Relaxed structures: P63/mmc WSe2(0001) on R-3 MgPdF6(0001)

9 cells of WSe2(0001) on 4 of MgPdF6(0001), with [1-210] along [1-210]; the film is strained by −1.8% and −1.8% in the plane and +1.3% along its normal. The learned potential PET-MAD placed the film on the substrate, for up to three pairs of terminations. DFT then relaxed up to 6 Å on each side of the interface, with the rest of the substrate held and the rest of the film rigid, and the same atoms of each slab alone.

The interface (96 F, 16 Mg, 16 Pd, 72 Se and 36 W atoms), relaxed in r2SCAN+rVV10:
236
Lattice="-9.718 0 0 4.859 -8.416 0 0 0 56" pbc="T T F"
F -4.111 -6.977 7.027
F 0.881 -6.87 7.019
F 3.22 -5.705 7.038
F -1.444 -5.635 6.992
F -4.259 -4.332 6.963
F -6.54 -2.769 7.027
F -1.549 -2.662 7.019
F 0.79 -1.497 7.038
F -3.874 -1.427 6.992
F -6.688 -0.124 6.963
F 0.851 -4.22 7.075
F -1.579 -0.012 7.075
Mg -2.387 -6.982 7.951
Mg -4.817 -2.774 7.951
Pd -4.995 -5.688 8.094
Pd 0.128 -5.561 8.098
Pd -7.424 -1.48 8.094
Pd -2.302 -1.353 8.098
F -3.264 -8.402 9.172
F -0.806 -7.052 9.156
F -3.267 -5.647 9.165
F -5.694 -4.194 9.172
F -3.236 -2.844 9.156
F -5.697 -1.438 9.165
F -5.659 -7.003 9.312
F 1.633 -5.569 9.287
F -0.815 -4.3 9.281
F -8.089 -2.795 9.312
F -0.796 -1.361 9.287
F -3.245 -0.092 9.281
Mg 0.036 -8.408 10.418
Mg -2.394 -4.2 10.418
Mg 2.404 -4.216 10.458
Mg -0.026 -0.008 10.458
F -1.609 -8.336 11.555
F 3.25 -8.336 11.555
F -3.986 -7.062 11.555
F 0.873 -7.062 11.555
F -1.694 -5.641 11.555
F 3.165 -5.641 11.555
F -4.039 -4.128 11.555
F 0.82 -4.128 11.555
F -6.415 -2.854 11.555
F -1.556 -2.854 11.555
F -4.123 -1.433 11.555
F 0.736 -1.433 11.555
Pd -2.429 -7.013 12.671
Pd 2.429 -7.013 12.671
Pd -4.859 -2.805 12.671
Pd 0 -2.805 12.671
F -3.165 -8.385 13.786
F 1.694 -8.385 13.786
F -0.874 -6.965 13.786
F 3.986 -6.965 13.786
F -3.25 -5.69 13.786
F 1.609 -5.69 13.786
F -5.595 -4.177 13.786
F -0.736 -4.177 13.786
F -3.303 -2.756 13.786
F 1.556 -2.756 13.786
F -5.679 -1.482 13.786
F -0.82 -1.482 13.786
Mg -4.859 -5.611 14.924
Mg 0 -5.611 14.924
Mg -7.288 -1.403 14.924
Mg -2.429 -1.403 14.924
F -4.123 -7.044 16.062
F 0.736 -7.044 16.062
F -6.468 -5.531 16.062
F -1.609 -5.531 16.062
F -3.986 -4.257 16.062
F 0.874 -4.257 16.062
F -6.553 -2.836 16.062
F -1.694 -2.836 16.062
F -8.898 -1.323 16.062
F -4.039 -1.323 16.062
F -6.415 -0.049 16.062
F -1.556 -0.049 16.062
Pd -2.429 -4.208 17.178
Pd 2.429 -4.208 17.178
Pd -4.859 0 17.178
Pd 0 0 17.178
F -3.304 -8.391 18.299
F 1.558 -8.376 18.301
F -0.832 -7.11 18.334
F 4.069 -7.07 18.275
F -3.169 -5.568 18.31
F 1.694 -5.59 18.287
F -5.728 -4.172 18.289
F -0.873 -4.162 18.3
F -3.257 -2.896 18.325
F 1.625 -2.859 18.264
F -5.6 -1.354 18.31
F -0.745 -1.367 18.298
Mg -2.484 -7.026 19.446
Mg 2.482 -7.022 19.413
Mg -4.902 -2.805 19.443
Mg 0.042 -2.796 19.416
F 0.868 -4.203 20.518
F -6.503 -2.719 20.547
F 3.275 -8.374 20.596
F 0.852 -7.072 20.6
F -4.04 -6.938 20.614
F 3.235 -5.658 20.592
F -1.58 -5.584 20.616
F -1.567 -2.851 20.608
F -4.002 -1.381 20.636
F -1.671 -8.413 20.688
F -4.077 -4.195 20.654
F 0.772 -1.464 20.654
Pd 0.138 -5.529 21.701
Pd -4.97 -5.645 21.762
Mg -2.434 -4.213 21.785
Pd -7.397 -1.48 21.778
Pd -2.297 -1.308 21.772
Mg -4.872 -0.011 21.802
F -0.674 -6.9 22.803
F 1.618 -5.552 22.816
F -5.743 -4.323 22.831
F -0.776 -4.206 22.805
F -3.069 -2.736 22.838
F -5.772 -1.387 22.809
F -5.664 -6.941 22.891
F -3.378 -5.531 22.851
F -8.076 -2.821 22.859
F -3.289 -0.014 22.904
F -0.855 -1.291 22.951
F -8.107 -0.214 22.96
Se 0.041 -1.878 25.648
Se -3.204 -7.48 25.652
Se 0.042 -7.495 25.666
Se 3.27 -7.49 25.651
Se -4.819 -4.679 25.665
Se -1.593 -4.682 25.665
Se 1.66 -4.673 25.65
Se -6.448 -1.884 25.668
Se -3.209 -1.868 25.673
W -6.444 -5.618 27.345
W 0.041 -5.615 27.345
W -1.581 -2.807 27.348
W -9.682 -0.007 27.341
W -3.207 -5.618 27.358
W -8.065 -2.812 27.353
W -4.824 -2.812 27.36
W -6.447 -0.007 27.35
W -3.2 -0.004 27.359
Se -3.207 -7.49 29.037
Se 0.033 -7.484 29.036
Se 3.281 -7.485 29.036
Se -4.827 -4.684 29.042
Se -1.58 -4.68 29.034
Se 1.656 -4.684 29.035
Se -6.447 -1.875 29.041
Se -3.201 -1.876 29.042
Se 0.035 -1.873 29.035
Se -6.437 -5.622 32.266
Se -3.198 -5.622 32.266
Se 0.042 -5.622 32.266
Se -8.056 -2.817 32.266
Se -4.817 -2.817 32.266
Se -1.578 -2.817 32.266
Se -9.676 -0.011 32.266
Se -6.437 -0.011 32.266
Se -3.197 -0.011 32.266
W -3.198 -7.492 33.955
W 0.042 -7.492 33.955
W 3.281 -7.492 33.955
W -4.817 -4.686 33.955
W -1.578 -4.686 33.955
W 1.661 -4.686 33.955
W -6.437 -1.881 33.955
W -3.198 -1.881 33.955
W 0.042 -1.881 33.955
Se -6.438 -5.622 35.642
Se -3.199 -5.622 35.642
Se 0.041 -5.622 35.642
Se -8.057 -2.816 35.642
Se -4.818 -2.816 35.642
Se -1.579 -2.816 35.642
Se -9.677 -0.011 35.642
Se -6.438 -0.011 35.642
Se -3.198 -0.011 35.642
Se -3.195 -7.499 38.899
Se 0.045 -7.499 38.899
Se 3.284 -7.499 38.899
Se -4.814 -4.693 38.899
Se -1.575 -4.693 38.899
Se 1.665 -4.693 38.899
Se -6.434 -1.888 38.899
Se -3.195 -1.888 38.899
Se 0.045 -1.888 38.899
W -6.434 -5.629 40.586
W -3.195 -5.629 40.586
W 0.045 -5.629 40.586
W -8.054 -2.823 40.586
W -4.814 -2.823 40.586
W -1.575 -2.823 40.586
W -9.673 -0.018 40.586
W -6.434 -0.018 40.586
W -3.195 -0.018 40.586
Se -3.194 -7.498 42.272
Se 0.046 -7.498 42.272
Se 3.285 -7.498 42.272
Se -4.813 -4.693 42.272
Se -1.574 -4.693 42.272
Se 1.665 -4.693 42.272
Se -6.433 -1.887 42.272
Se -3.194 -1.887 42.272
Se 0.046 -1.887 42.272
Se -6.432 -5.631 45.587
Se -3.193 -5.631 45.587
Se 0.047 -5.631 45.587
Se -8.052 -2.825 45.587
Se -4.812 -2.825 45.587
Se -1.573 -2.825 45.587
Se -9.671 -0.02 45.587
Se -6.432 -0.02 45.587
Se -3.192 -0.02 45.587
W -3.193 -7.501 47.271
W 0.046 -7.501 47.271
W 3.285 -7.501 47.271
W -4.813 -4.695 47.271
W -1.574 -4.695 47.271
W 1.666 -4.695 47.271
W -6.433 -1.89 47.271
W -3.193 -1.89 47.271
W 0.046 -1.89 47.271
Se -6.432 -5.629 48.958
Se -3.192 -5.629 48.958
Se 0.047 -5.629 48.958
Se -8.051 -2.823 48.958
Se -4.812 -2.823 48.958
Se -1.573 -2.823 48.958
Se -9.671 -0.018 48.958
Se -6.432 -0.018 48.958
Se -3.193 -0.018 48.958

The strained slab of P63/mmc WSe2(0001) alone (72 Se and 36 W atoms), relaxed in r2SCAN+rVV10:
108
Lattice="-9.718 0 0 4.859 -8.416 0 0 0 38.4" pbc="T T F"
Se -3.159 -7.483 7.524
Se 0.08 -7.483 7.524
Se 3.32 -7.483 7.524
Se -4.779 -4.677 7.524
Se -1.539 -4.677 7.524
Se 1.7 -4.677 7.524
Se -6.398 -1.872 7.524
Se -3.159 -1.872 7.524
Se 0.08 -1.872 7.524
W -6.398 -5.613 9.211
W -3.159 -5.613 9.211
W 0.081 -5.613 9.211
W -8.018 -2.807 9.211
W -4.779 -2.807 9.211
W -1.539 -2.807 9.211
W -9.637 -0.002 9.211
W -6.398 -0.002 9.211
W -3.159 -0.002 9.211
Se -3.159 -7.483 10.899
Se 0.08 -7.483 10.899
Se 3.32 -7.483 10.899
Se -4.779 -4.678 10.899
Se -1.539 -4.678 10.899
Se 1.7 -4.677 10.899
Se -6.398 -1.872 10.899
Se -3.159 -1.872 10.899
Se 0.08 -1.872 10.899
Se -6.399 -5.614 14.196
Se -3.159 -5.614 14.196
Se 0.08 -5.614 14.196
Se -8.018 -2.809 14.196
Se -4.779 -2.809 14.196
Se -1.54 -2.809 14.196
Se -9.638 -0.003 14.196
Se -6.399 -0.003 14.196
Se -3.159 -0.003 14.196
W -3.159 -7.484 15.885
W 0.08 -7.484 15.885
W 3.319 -7.484 15.885
W -4.779 -4.679 15.885
W -1.54 -4.679 15.885
W 1.7 -4.679 15.885
W -6.399 -1.873 15.885
W -3.159 -1.873 15.885
W 0.08 -1.873 15.885
Se -6.399 -5.614 17.573
Se -3.16 -5.614 17.573
Se 0.079 -5.614 17.573
Se -8.019 -2.808 17.573
Se -4.78 -2.808 17.573
Se -1.54 -2.808 17.573
Se -9.639 -0.003 17.573
Se -6.399 -0.003 17.573
Se -3.16 -0.003 17.573
Se -3.156 -7.491 20.829
Se 0.083 -7.491 20.829
Se 3.322 -7.491 20.829
Se -4.776 -4.685 20.829
Se -1.537 -4.685 20.829
Se 1.703 -4.685 20.829
Se -6.396 -1.88 20.829
Se -3.156 -1.88 20.829
Se 0.083 -1.88 20.829
W -6.396 -5.621 22.516
W -3.156 -5.621 22.516
W 0.083 -5.621 22.516
W -8.015 -2.816 22.516
W -4.776 -2.816 22.516
W -1.537 -2.816 22.516
W -9.635 -0.01 22.516
W -6.396 -0.01 22.516
W -3.156 -0.01 22.516
Se -3.155 -7.49 24.202
Se 0.084 -7.49 24.202
Se 3.323 -7.49 24.202
Se -4.775 -4.685 24.202
Se -1.536 -4.685 24.202
Se 1.704 -4.685 24.202
Se -6.395 -1.88 24.202
Se -3.155 -1.88 24.202
Se 0.084 -1.88 24.202
Se -6.393 -5.623 27.517
Se -3.154 -5.623 27.517
Se 0.085 -5.623 27.517
Se -8.013 -2.817 27.517
Se -4.774 -2.817 27.517
Se -1.535 -2.817 27.517
Se -9.633 -0.012 27.517
Se -6.394 -0.012 27.517
Se -3.154 -0.012 27.517
W -3.155 -7.493 29.201
W 0.084 -7.493 29.201
W 3.324 -7.493 29.201
W -4.775 -4.687 29.201
W -1.535 -4.687 29.201
W 1.704 -4.687 29.201
W -6.394 -1.882 29.201
W -3.155 -1.882 29.201
W 0.084 -1.882 29.201
Se -6.394 -5.621 30.888
Se -3.154 -5.621 30.888
Se 0.085 -5.621 30.888
Se -8.013 -2.816 30.888
Se -4.774 -2.816 30.888
Se -1.535 -2.816 30.888
Se -9.633 -0.01 30.888
Se -6.394 -0.01 30.888
Se -3.154 -0.01 30.888
